Relaxed structures from a DFT study of O on As's site at the antiphase boundary on (110) in AlAs (F-43m)

They can include metastable forms and reference structures, such as a clean host or a free molecule. Learned potentials proposed many of the starting structures, and made any amorphous part.

A guest at one site (Al108As107O, charge +1), relaxed in r2SCAN:
216
Lattice="0 11.3577 0 -12.0466 0 0 0 0 36.3408" pbc="T T T"
Al -6.022 3.04 0.906
Al -2.01 3.04 0.906
As -4.016 4.464 0.903
Al -10.039 8.706 0.862
Al -6.038 8.738 0.917
Al -1.994 8.738 0.917
As -4.016 10.142 0.891
As -12.014 10.159 0.873
As -8.064 10.159 0.873
As -11.962 4.324 0.965
As -8.116 4.324 0.965
Al -10.039 2.702 1.076
O -10.039 1.306 2.4
Al -11.705 0.375 2.722
Al -8.374 0.375 2.722
Al -4.016 0.233 2.862
As -6.146 1.612 2.903
As -1.886 1.612 2.904
Al -12.016 5.889 2.857
Al -8.063 5.889 2.857
Al -4.016 5.907 2.885
As -10.039 7.331 2.922
As -6.048 7.31 2.929
As -1.984 7.31 2.929
As -11.952 10.32 4.769
As -8.126 10.32 4.769
Al -6.014 3.046 4.911
Al -2.018 3.046 4.911
As -7.995 4.509 4.884
As -4.016 4.476 4.865
As -0.037 4.509 4.884
Al -10.039 8.801 4.918
Al -6.082 8.862 4.854
Al -1.95 8.862 4.854
As -4.016 10.197 4.857
Al -10.039 3.417 5.451
As -6.034 7.314 6.839
As -1.998 7.314 6.839
As -6.019 1.563 6.892
As -2.013 1.563 6.892
Al -4.016 5.832 6.936
As -10.039 7.264 6.88
Al -8.012 0.095 6.958
Al -4.016 0.096 6.979
Al -0.02 0.095 6.958
As -10.039 1.544 6.997
Al -8.012 5.828 7.007
Al -0.02 5.828 7.007
Al -4.016 4.242 8.942
As -6.013 2.756 9.044
As -2.019 2.756 9.044
Al -8.018 4.219 8.984
Al -0.014 4.219 8.984
As -6.023 8.418 9.044
As -2.009 8.418 9.044
Al -8.029 9.872 8.954
Al -4.016 9.88 8.966
Al -0.003 9.872 8.954
As -10.039 2.776 9.125
As -10.039 8.42 9.054
Al -6.019 1.215 11.019
Al -2.013 1.215 11.019
Al -10.039 6.887 11.03
Al -6.02 6.886 11.022
Al -2.012 6.886 11.022
As -8.027 11.162 11.05
As -0.005 11.162 11.05
Al -10.039 1.199 11.061
As -8.029 5.486 11.08
As -4.016 5.478 11.062
As -0.003 5.486 11.08
As -4.016 11.161 11.062
As -10.039 2.646 13.045
As -6.023 2.642 13.025
As -2.009 2.642 13.025
As -10.039 8.329 13.023
As -6.022 8.325 13.02
As -2.01 8.325 13.02
Al -8.029 4.059 13.073
Al -4.016 4.058 13.062
Al -0.003 4.059 13.073
Al -8.028 9.743 13.055
Al -4.016 9.744 13.063
Al -0.004 9.743 13.055
Al -10.039 6.898 15.048
Al -6.023 6.897 15.047
Al -2.009 6.897 15.047
Al -10.039 1.213 15.061
Al -6.024 1.215 15.05
Al -2.008 1.215 15.05
As -8.031 5.48 15.063
As -4.016 5.478 15.056
As -0.001 5.48 15.063
As -8.031 11.154 15.056
As -4.016 11.156 15.061
As -0.001 11.154 15.056
As -10.039 2.631 17.069
As -6.024 2.63 17.061
As -2.008 2.63 17.061
Al -8.031 4.051 17.066
Al -4.016 4.051 17.061
Al -0.001 4.051 17.066
As -10.039 8.309 17.062
As -6.023 8.308 17.061
As -2.009 8.308 17.061
Al -8.031 9.728 17.061
Al -4.016 9.728 17.064
Al -0.001 9.728 17.061
Al -10.039 1.202 19.083
Al -6.024 1.203 19.079
Al -2.008 1.203 19.079
As -8.031 5.465 19.066
As -4.016 5.464 19.062
As -0.001 5.465 19.066
Al -10.039 6.882 19.079
Al -6.023 6.882 19.079
Al -2.008 6.882 19.079
As -8.031 11.143 19.061
As -4.016 11.143 19.064
As -0.001 11.143 19.061
As -10.039 2.618 21.102
As -6.024 2.618 21.099
As -2.008 2.618 21.099
Al -8.031 4.034 21.064
Al -4.016 4.034 21.061
Al -0.001 4.034 21.064
As -10.039 8.297 21.099
As -6.024 8.297 21.099
As -2.008 8.297 21.099
Al -8.031 9.713 21.06
Al -4.016 9.713 21.063
Al -0.001 9.713 21.06
Al -10.039 1.169 23.106
Al -6.023 1.169 23.103
Al -2.008 1.169 23.103
As -8.031 5.444 23.059
As -4.016 5.444 23.056
As 0 5.444 23.059
Al -10.039 6.848 23.102
Al -6.024 6.848 23.103
Al -2.008 6.848 23.103
As -8.031 11.123 23.055
As -4.016 11.122 23.058
As 0 11.123 23.055
As -10.039 2.699 25.073
As -6.023 2.699 25.069
As -2.009 2.699 25.069
As -10.039 8.375 25.069
As -6.024 8.376 25.071
As -2.008 8.376 25.071
Al -8.031 4.157 25.16
Al -4.016 4.158 25.156
Al -0.001 4.157 25.16
Al -8.032 9.835 25.155
Al -4.016 9.835 25.159
Al 0 9.835 25.155
Al -8.032 0.064 27.134
Al -4.016 0.061 27.141
Al 0 0.064 27.134
Al -8.031 5.738 27.145
Al -4.016 5.741 27.14
Al -0.001 5.739 27.145
As -10.039 1.522 27.235
As -6.023 1.521 27.23
As -2.008 1.521 27.23
As -10.039 7.198 27.231
As -6.024 7.199 27.234
As -2.008 7.199 27.234
Al -10.039 3.048 29.203
Al -6.021 3.046 29.195
Al -2.011 3.046 29.195
As -4.016 4.452 29.243
Al -10.039 8.731 29.189
Al -6.025 8.73 29.195
Al -2.007 8.73 29.195
As -8.031 10.136 29.237
As -4.016 10.132 29.245
As 0 10.136 29.237
As -8.03 4.45 29.251
As -0.002 4.45 29.251
Al -8.029 0.188 31.226
Al -4.016 0.17 31.244
Al -0.003 0.188 31.226
As -10.039 1.603 31.218
As -6.017 1.6 31.206
As -2.014 1.6 31.206
Al -8.031 5.865 31.239
Al -4.016 5.865 31.231
Al -0.001 5.865 31.239
As -10.039 7.278 31.194
As -6.023 7.279 31.203
As -2.008 7.279 31.203
Al -10.039 3.031 33.231
Al -6.016 3.026 33.215
Al -2.016 3.026 33.215
As -8.028 4.436 33.246
As -0.003 4.436 33.246
As -4.016 4.459 33.246
Al -10.039 8.685 33.209
Al -6.032 8.673 33.232
Al -1.999 8.673 33.232
As -8.029 10.101 33.215
As -0.002 10.101 33.215
As -4.016 10.091 33.251
Al -8.026 0.175 35.186
Al -4.016 0.192 35.218
Al -0.005 0.175 35.186
As -10.039 1.578 35.238
As -6.024 1.611 35.235
As -2.007 1.611 35.235
Al -4.016 5.883 35.244
As -10.039 7.253 35.233
Al -12.012 5.793 35.278
Al -8.067 5.793 35.278
As -6.063 7.263 35.278
As -1.969 7.263 35.278

A guest at one site (Al108As107O, charge +1), relaxed in r2SCAN:
216
Lattice="0 11.3577 0 -12.0466 0 0 0 0 36.3408" pbc="T T T"
Al -9.552 2.74 0.914
Al -5.928 3.034 0.91
Al -1.788 3.405 0.901
As -7.937 4.504 0.895
As -3.973 4.522 0.892
O -0.473 4.812 0.887
Al -10.041 8.714 0.908
Al -6.019 8.751 0.909
Al -2.041 8.754 0.908
As -8.037 10.143 0.892
As -0.003 10.139 0.892
As -4.017 10.192 0.892
Al -0.149 5.745 2.539
Al -3.944 0.296 2.848
As -1.923 1.776 2.826
As -10.149 7.196 2.834
Al -7.979 0.179 2.901
Al -0.016 0.223 2.858
As -5.998 1.64 2.931
Al -8.056 5.908 2.914
Al -4.053 5.922 2.898
As -6.054 7.335 2.925
As -2.025 7.298 2.886
As -10.017 1.603 2.965
As -0.011 4.486 4.688
As -3.976 10.197 4.825
Al -10.038 3.113 4.932
Al -6.012 3.081 4.94
Al -1.999 3.078 4.918
As -8.021 4.487 4.884
As -4.011 4.487 4.872
Al -10.094 8.69 4.863
Al -1.994 8.747 4.906
Al -6.003 8.789 4.917
As -8.067 10.113 4.864
As -0.003 10.171 4.85
As -6.03 1.527 6.873
As -2.009 1.544 6.871
As -10.049 1.555 6.869
Al -0.007 5.746 6.856
As -10.046 7.209 6.855
As -6.012 7.249 6.875
As -2.01 7.22 6.862
Al -8.053 0.075 6.962
Al -4.009 0.076 6.962
Al -0.002 0.083 6.971
Al -8.018 5.783 6.981
Al -4.021 5.768 6.978
Al -0.004 4.17 8.887
As -10.039 2.723 9.033
As -6.027 2.703 9.038
As -2.009 2.717 9.033
Al -8.024 4.18 8.956
Al -4.023 4.173 8.955
As -10.047 8.385 9.024
As -6.025 8.403 9.047
As -2.005 8.387 9.031
Al -8.041 9.852 8.951
Al -4.012 9.852 8.951
Al -0.001 9.852 8.952
Al -10.042 1.184 11.009
Al -6.026 1.174 11.013
Al -2.008 1.182 11.009
As -0.003 5.446 11.006
Al -10.043 6.854 11.001
Al -6.025 6.86 11.015
Al -2.009 6.854 11.004
As -8.032 5.453 11.058
As -4.02 5.451 11.055
As -8.038 11.13 11.051
As -4.013 11.132 11.051
As -0.001 11.132 11.051
As -10.042 2.622 13.012
As -6.026 2.617 13.015
As -2.009 2.622 13.011
Al -0.003 4.041 13.027
As -10.043 8.295 13.007
As -6.026 8.301 13.016
As -2.009 8.295 13.008
Al -8.033 4.037 13.056
Al -4.019 4.036 13.055
Al -8.037 9.715 13.052
Al -4.015 9.716 13.051
Al -0.002 9.715 13.051
Al -10.043 1.2 15.039
Al -6.026 1.197 15.041
Al -2.009 1.2 15.039
As -0.003 5.456 15.037
Al -10.043 6.877 15.036
Al -6.026 6.879 15.042
Al -2.01 6.877 15.037
As -8.033 5.459 15.053
As -4.019 5.459 15.053
As -8.036 11.137 15.051
As -4.016 11.137 15.051
As -0.003 11.136 15.051
As -10.042 2.618 17.056
As -6.026 2.616 17.057
As -2.01 2.618 17.056
Al -8.034 4.038 17.059
Al -4.019 4.039 17.059
Al -0.003 4.04 17.052
As -10.043 8.294 17.055
As -6.026 8.298 17.058
As -2.01 8.294 17.055
Al -8.036 9.717 17.058
Al -4.017 9.718 17.058
Al -0.003 9.717 17.058
Al -10.043 1.2 19.077
Al -6.027 1.197 19.077
Al -2.01 1.2 19.077
As -8.034 5.458 19.062
As -4.019 5.458 19.062
As -0.003 5.456 19.062
Al -10.043 6.876 19.077
Al -6.027 6.878 19.077
Al -2.011 6.877 19.077
As -8.036 11.137 19.062
As -4.017 11.137 19.062
As -0.003 11.137 19.062
As -10.043 2.62 21.102
As -6.027 2.617 21.101
As -2.011 2.62 21.102
Al -8.034 4.036 21.064
Al -4.02 4.036 21.064
Al -0.003 4.039 21.071
As -10.043 8.296 21.102
As -6.027 8.299 21.1
As -2.01 8.296 21.102
Al -8.036 9.715 21.064
Al -4.018 9.715 21.064
Al -0.003 9.715 21.064
Al -10.044 1.179 23.109
Al -6.027 1.176 23.107
Al -2.011 1.179 23.109
As -0.004 5.449 23.078
As -8.034 5.452 23.061
As -4.02 5.452 23.061
Al -10.043 6.857 23.112
Al -6.027 6.859 23.107
Al -2.011 6.857 23.11
As -8.037 11.129 23.063
As -4.018 11.129 23.063
As -0.004 11.129 23.063
As -10.043 2.715 25.08
As -6.028 2.711 25.077
As -2.011 2.715 25.08
As -10.045 8.388 25.086
As -6.027 8.396 25.077
As -2.01 8.389 25.084
Al -8.034 4.174 25.165
Al -4.021 4.174 25.165
Al -0.004 4.173 25.189
Al -8.038 9.853 25.169
Al -4.016 9.853 25.169
Al -0.004 9.852 25.169
Al -8.033 5.763 27.148
Al -4.023 5.761 27.149
Al -8.041 0.086 27.153
Al -4.015 0.086 27.153
Al -0.003 0.088 27.15
As -6.028 1.541 27.245
As -2.009 1.55 27.249
Al -0.005 5.753 27.193
As -6.027 7.227 27.243
As -10.045 1.552 27.251
As -10.044 7.217 27.255
As -2.012 7.218 27.252
Al -10.045 3.086 29.214
Al -6.03 3.07 29.206
Al -2.009 3.082 29.213
Al -10.049 8.752 29.216
Al -6.026 8.764 29.201
Al -2.006 8.752 29.209
As -8.031 4.488 29.262
As -4.023 4.48 29.26
As -0.005 4.491 29.331
As -8.043 10.16 29.263
As -4.013 10.161 29.263
As -0.003 10.163 29.261
Al -0.005 0.217 31.25
As -10.05 1.644 31.229
As -6.034 1.616 31.219
As -2.009 1.637 31.224
Al -8.026 5.915 31.241
Al -4.019 5.901 31.243
As -10.049 7.31 31.24
As -6.015 7.335 31.22
As -2.009 7.315 31.232
Al -8.053 0.205 31.258
Al -4.012 0.214 31.254
Al -0.007 5.897 31.349
Al -10.04 3.093 33.22
Al -6.014 3.059 33.21
Al -1.999 3.061 33.23
As -8.022 4.479 33.235
As -4.014 4.479 33.245
Al -1.998 8.727 33.243
Al -6.009 8.762 33.233
Al -10.093 8.67 33.287
As -8.067 10.107 33.256
As -3.984 10.185 33.288
As -0.004 10.161 33.268
As -0.012 4.487 33.422
Al -7.98 0.179 35.225
As -10.018 1.609 35.202
As -5.998 1.644 35.231
Al -8.058 5.902 35.213
Al -4.057 5.918 35.226
As -6.058 7.334 35.239
Al -0.015 0.221 35.264
Al -3.947 0.291 35.272
As -1.923 1.774 35.326
As -10.149 7.196 35.327
As -2.031 7.302 35.273
Al -0.153 5.749 35.579

A guest at one site (Al108As107O, charge +1), relaxed in r2SCAN:
216
Lattice="0 11.3577 0 -12.0466 0 0 0 0 36.3408" pbc="T T T"
O 0 4.136 0.433
Al -10.377 3.204 0.752
Al -1.67 3.204 0.752
Al -6.023 3.069 0.884
As -8.155 4.451 0.876
As -3.892 4.451 0.876
Al -10.063 8.73 0.878
Al -6.023 8.74 0.894
Al -1.984 8.73 0.878
As -8.048 10.147 0.884
As -3.998 10.147 0.884
As 0 10.165 0.887
Al -8.078 0.311 2.809
Al -3.968 0.311 2.809
As -10.119 1.767 2.81
As -1.928 1.767 2.81
Al 0 0.252 2.877
As -6.023 1.67 2.899
Al -8.022 5.873 2.872
Al -4.025 5.873 2.872
As -6.023 7.316 2.908
As -9.986 7.367 2.944
As -2.061 7.367 2.944
Al 0 6.225 3.344
As -8.036 10.261 4.827
As -4.011 10.261 4.827
Al -10.005 3.082 4.902
Al -6.023 3.087 4.926
Al -2.042 3.082 4.902
As 0 4.45 4.916
As -8.022 4.505 4.884
As -4.024 4.505 4.884
Al -6.023 8.828 4.88
As 0 10.203 4.873
Al -10.016 8.837 4.961
Al -2.031 8.837 4.961
As -10.037 1.566 6.874
As -6.023 1.572 6.894
As -2.009 1.566 6.874
As -10.028 7.27 6.89
As -6.023 7.295 6.855
As -2.019 7.27 6.89
Al -8.027 0.111 6.978
Al -4.02 0.111 6.978
Al 0 0.114 6.988
Al -8.014 5.808 6.98
Al -4.032 5.808 6.98
Al 0 5.826 7.002
As -10.032 2.751 9.035
As -2.014 2.751 9.035
Al -8.022 4.215 8.962
Al -4.024 4.215 8.962
Al 0 4.197 8.966
As -6.023 8.421 9.047
Al -8.029 9.88 8.963
Al -4.018 9.88 8.963
Al 0 9.884 8.971
As -6.023 2.746 9.055
As -10.038 8.424 9.063
As -2.008 8.424 9.063
Al -10.038 1.21 11.014
Al -6.023 1.206 11.023
Al -2.009 1.21 11.014
Al -10.037 6.88 11.027
Al -6.023 6.881 11.019
Al -2.009 6.88 11.027
As -8.031 5.475 11.068
As -4.016 5.475 11.068
As 0 5.476 11.062
As -8.032 11.159 11.06
As -4.015 11.159 11.06
As 0 11.164 11.065
As -10.038 2.639 13.021
As -6.023 2.638 13.027
As -2.008 2.639 13.021
As -10.04 8.32 13.025
As -6.023 8.32 13.018
As -2.007 8.32 13.025
Al -8.03 4.054 13.065
Al -4.016 4.054 13.065
Al 0 4.053 13.062
Al -8.032 9.737 13.058
Al -4.015 9.737 13.058
Al 0 9.738 13.061
Al -10.039 1.21 15.045
Al -6.023 1.21 15.049
Al -2.008 1.21 15.045
Al -10.039 6.891 15.048
Al -6.023 6.892 15.044
Al -2.008 6.891 15.048
As -8.031 5.473 15.06
As -4.016 5.473 15.06
As 0 5.472 15.058
As -8.031 11.15 15.058
As -4.015 11.149 15.058
As 0 11.151 15.06
As -10.039 2.624 17.06
As -6.023 2.623 17.063
As -2.008 2.624 17.06
Al -8.031 4.044 17.062
Al -4.016 4.044 17.062
Al 0 4.044 17.062
As -10.039 8.302 17.063
As -6.023 8.303 17.061
As -2.007 8.302 17.063
Al -8.031 9.723 17.062
Al -4.015 9.723 17.062
Al 0 9.722 17.063
Al -10.039 1.198 19.077
Al -6.023 1.197 19.079
Al -2.008 1.198 19.077
As -8.031 5.457 19.064
As -4.016 5.457 19.064
As 0 5.457 19.065
Al -10.039 6.875 19.08
Al -6.023 6.876 19.077
Al -2.008 6.875 19.08
As -8.031 11.137 19.064
As -4.015 11.137 19.064
As 0 11.137 19.064
As -10.039 2.611 21.099
As -6.023 2.61 21.102
As -2.008 2.611 21.099
Al -8.031 4.028 21.062
Al -4.016 4.028 21.062
Al 0 4.028 21.065
As -10.039 8.289 21.102
As -6.023 8.291 21.099
As -2.008 8.289 21.102
Al -8.031 9.707 21.062
Al -4.015 9.707 21.062
Al 0 9.706 21.061
Al -10.039 1.162 23.101
Al -6.023 1.161 23.104
Al -2.007 1.162 23.101
As -8.03 5.438 23.059
As -4.016 5.438 23.059
As 0 5.438 23.064
Al -10.039 6.842 23.106
Al -6.023 6.843 23.102
Al -2.008 6.842 23.106
As -8.032 11.114 23.06
As -4.015 11.114 23.06
As 0 11.114 23.058
As -10.039 2.693 25.067
As -6.023 2.69 25.073
As -2.007 2.693 25.067
As -10.039 8.368 25.078
As -6.023 8.372 25.071
As -2.007 8.368 25.078
Al -8.031 4.15 25.157
Al -4.016 4.15 25.157
Al 0 4.151 25.166
Al -8.032 9.829 25.161
Al -4.014 9.829 25.161
Al 0 9.829 25.159
Al -8.033 0.057 27.144
Al -4.013 0.057 27.144
Al 0 0.06 27.138
Al -8.029 5.73 27.143
Al -4.018 5.73 27.143
As -10.039 1.52 27.23
As -6.023 1.512 27.236
As -2.007 1.52 27.23
Al 0 5.729 27.159
As -10.038 7.188 27.241
As -6.023 7.192 27.232
As -2.009 7.188 27.241
Al -10.037 3.048 29.189
Al -6.023 3.03 29.205
Al -2.01 3.048 29.189
Al -10.039 8.721 29.202
Al -6.023 8.722 29.191
Al -2.008 8.721 29.202
As -8.031 10.123 29.248
As -4.015 10.123 29.248
As 0 10.123 29.239
As -8.025 4.447 29.252
As -4.022 4.447 29.252
As 0 4.45 29.275
Al -8.04 0.156 31.25
Al -4.006 0.156 31.25
Al 0 0.168 31.228
As -10.037 1.584 31.184
As -6.023 1.573 31.219
As -2.009 1.584 31.184
Al -8.023 5.868 31.236
Al -4.023 5.868 31.236
As -10.036 7.276 31.219
As -6.023 7.299 31.214
As -2.01 7.276 31.219
Al 0 5.872 31.265
Al -10.036 3.015 33.175
Al -6.023 3.034 33.203
Al -2.011 3.015 33.175
As -8.033 4.448 33.238
As -4.013 4.448 33.238
Al -6.023 8.723 33.231
As 0 10.091 33.236
As 0 4.418 33.262
Al -10.075 8.632 33.27
Al -1.972 8.632 33.27
As -8.071 10.1 33.278
As -3.976 10.1 33.278
Al -8.044 0.222 35.24
Al -4.002 0.222 35.24
Al 0 0.186 35.192
As -10.073 1.644 35.217
As -6.023 1.63 35.231
As -1.973 1.644 35.217
Al -8.032 5.876 35.236
Al -4.014 5.876 35.236
As -6.023 7.298 35.242
As -10.125 7.162 35.319
As -1.921 7.162 35.319
Al 0 5.531 35.441

A guest at one site (Al108As107O, charge +1), relaxed in r2SCAN:
216
Lattice="0 11.3577 0 -12.0466 0 0 0 0 36.3408" pbc="T T T"
Al -10.036 3.058 0.914
Al -6.02 3.059 0.909
Al -2.005 3.059 0.909
As -12.043 4.478 0.897
As -8.029 4.478 0.897
As -4.013 4.479 0.896
Al -10.036 8.738 0.91
Al -6.022 8.738 0.91
Al -2.004 8.738 0.91
As -12.043 10.159 0.898
As -8.029 10.159 0.897
As -4.013 10.156 0.896
Al -12.043 0.222 2.9
Al -8.029 0.222 2.899
Al -4.013 0.22 2.895
As -10.036 1.64 2.946
As -6.02 1.638 2.934
As -2.005 1.638 2.934
Al -12.042 5.899 2.897
Al -8.03 5.899 2.897
Al -4.012 5.902 2.896
As -10.036 7.319 2.936
As -6.022 7.318 2.936
As -2.003 7.318 2.936
Al -6.019 3.08 4.938
Al -2.006 3.08 4.937
As -12.043 4.483 4.897
As -8.029 4.483 4.897
As -4.012 4.487 4.894
Al -10.036 8.759 4.941
Al -6.023 8.758 4.941
Al -2.002 8.759 4.941
As -12.042 10.168 4.903
As -8.03 10.167 4.9
As -4.013 10.161 4.894
Al -10.036 3.077 4.959
As -6.018 1.546 6.91
As -2.006 1.544 6.908
As -10.037 7.221 6.911
As -6.024 7.221 6.913
As -2.001 7.223 6.913
Al -12.044 0.088 7.008
Al -8.027 0.088 7.004
Al -4.012 0.082 6.995
As -10.035 1.55 6.952
Al -12.043 5.758 7
Al -8.031 5.759 6.999
Al -4.012 5.765 6.997
Al -12.043 4.168 8.986
Al -8.031 4.173 8.986
Al -4.009 4.18 8.982
Al -4.014 9.845 8.975
Al -12.038 9.857 8.991
Al -8.032 9.856 8.984
As -10.035 2.718 9.135
As -6.018 2.717 9.076
As -2.008 2.708 9.077
As -10.036 8.392 9.078
As -6.025 8.393 9.079
As -1.998 8.394 9.081
Al -6.021 1.178 11.028
Al -2.015 1.161 11.025
Al -10.034 6.862 11.037
Al -6.027 6.865 11.042
Al -1.985 6.871 11.046
Al -10.033 1.188 11.133
As -12.033 5.445 11.1
As -8.03 5.453 11.096
As -4.004 5.475 11.09
As -12.037 11.14 11.107
As -8.032 11.135 11.1
As -4.027 11.112 11.09
As -6.026 2.618 13.037
As -2.018 2.616 13.025
As -1.972 8.35 13.049
Al -8.04 4.035 13.077
Al -4.025 4.036 13.054
Al 0.001 4 13.064
As -10.036 8.295 13.063
As -6.058 8.27 13.085
Al -8.044 9.73 13.088
Al -4.032 9.691 13.077
Al -11.991 9.787 13.131
As -10.026 2.607 13.224
Al -5.982 1.18 15.039
Al -1.982 1.196 15.023
As -0.023 5.493 15.023
Al -2.059 6.921 15.035
As -4.04 5.457 15.058
Al -6.093 6.804 15.087
Al -10.024 6.877 15.077
As -3.981 11.123 15.066
As -8.008 11.156 15.102
As -8.118 5.323 15.158
As -11.937 11.263 15.154
Al -9.888 1.348 15.404
O -9.57 2.289 17.062
As -6.067 2.574 17.062
As -2.103 2.592 17.062
Al -8.253 3.694 17.062
Al -4.113 4.063 17.062
Al -0.499 4.364 17.062
As -10.037 8.315 17.062
As -6.022 8.26 17.062
As -2.003 8.309 17.062
Al -7.996 9.7 17.062
Al -4.02 9.705 17.062
Al 0 9.742 17.062
Al -9.888 1.348 18.72
As -8.118 5.323 18.966
Al -6.093 6.804 19.037
Al -10.024 6.877 19.047
As -8.008 11.156 19.021
As -11.937 11.263 18.97
Al -5.982 1.18 19.085
Al -1.982 1.196 19.1
As -4.04 5.457 19.065
As -0.023 5.493 19.101
Al -2.059 6.921 19.088
As -3.981 11.123 19.057
As -10.026 2.607 20.9
Al -8.04 4.035 21.046
As -6.058 8.27 21.039
Al -8.044 9.73 21.036
Al -4.032 9.691 21.046
Al -11.991 9.787 20.992
As -6.026 2.618 21.086
As -2.018 2.616 21.098
Al -4.025 4.036 21.069
Al 0.001 4 21.059
As -10.036 8.295 21.061
As -1.972 8.35 21.075
Al -10.033 1.188 22.99
As -12.033 5.445 23.024
As -8.03 5.453 23.028
As -4.004 5.476 23.033
As -12.037 11.14 23.016
As -8.032 11.135 23.024
As -4.027 11.112 23.033
Al -6.021 1.178 23.095
Al -2.015 1.161 23.098
Al -10.034 6.862 23.087
Al -6.027 6.865 23.081
Al -1.985 6.871 23.077
As -10.035 2.718 24.989
As -6.018 2.717 25.047
As -2.008 2.708 25.046
As -10.036 8.392 25.046
As -6.025 8.393 25.044
As -1.998 8.394 25.043
Al -12.043 4.168 25.138
Al -8.031 4.173 25.138
Al -4.009 4.18 25.142
Al -4.014 9.845 25.149
Al -12.038 9.856 25.133
Al -8.032 9.856 25.139
Al -12.044 0.088 27.115
Al -8.027 0.088 27.119
Al -4.012 0.082 27.129
Al -12.043 5.758 27.124
Al -8.031 5.759 27.125
Al -4.012 5.765 27.127
As -10.035 1.55 27.172
As -6.018 1.546 27.214
As -2.006 1.544 27.216
As -10.037 7.221 27.212
As -6.024 7.221 27.211
As -2.001 7.223 27.21
Al -10.036 3.077 29.164
Al -6.019 3.08 29.186
Al -2.006 3.08 29.186
As -12.043 4.483 29.227
As -8.029 4.483 29.227
As -4.012 4.487 29.229
Al -10.036 8.759 29.182
Al -6.023 8.758 29.182
Al -2.002 8.759 29.182
As -12.042 10.168 29.221
As -8.03 10.167 29.223
As -4.013 10.161 29.23
Al -12.043 0.222 31.224
Al -8.029 0.222 31.225
Al -4.013 0.22 31.228
As -10.036 1.64 31.177
As -6.02 1.638 31.189
As -2.005 1.638 31.189
Al -12.042 5.899 31.226
Al -8.03 5.899 31.226
Al -4.012 5.902 31.228
As -10.036 7.319 31.188
As -6.022 7.318 31.188
As -2.003 7.318 31.187
Al -10.036 3.058 33.209
Al -6.02 3.059 33.214
Al -2.005 3.059 33.214
As -12.043 4.478 33.226
As -8.029 4.478 33.227
As -4.013 4.479 33.227
Al -10.036 8.739 33.214
Al -6.022 8.738 33.214
Al -2.004 8.738 33.213
As -12.043 10.159 33.226
As -8.029 10.159 33.226
As -4.013 10.156 33.228
Al -12.043 0.22 35.232
Al -8.029 0.22 35.232
Al -4.013 0.219 35.232
As -10.036 1.642 35.232
As -6.02 1.641 35.232
As -2.005 1.641 35.232
Al -12.043 5.897 35.232
Al -8.029 5.897 35.232
Al -4.013 5.899 35.232
As -10.036 7.32 35.232
As -6.022 7.319 35.232
As -2.004 7.32 35.232
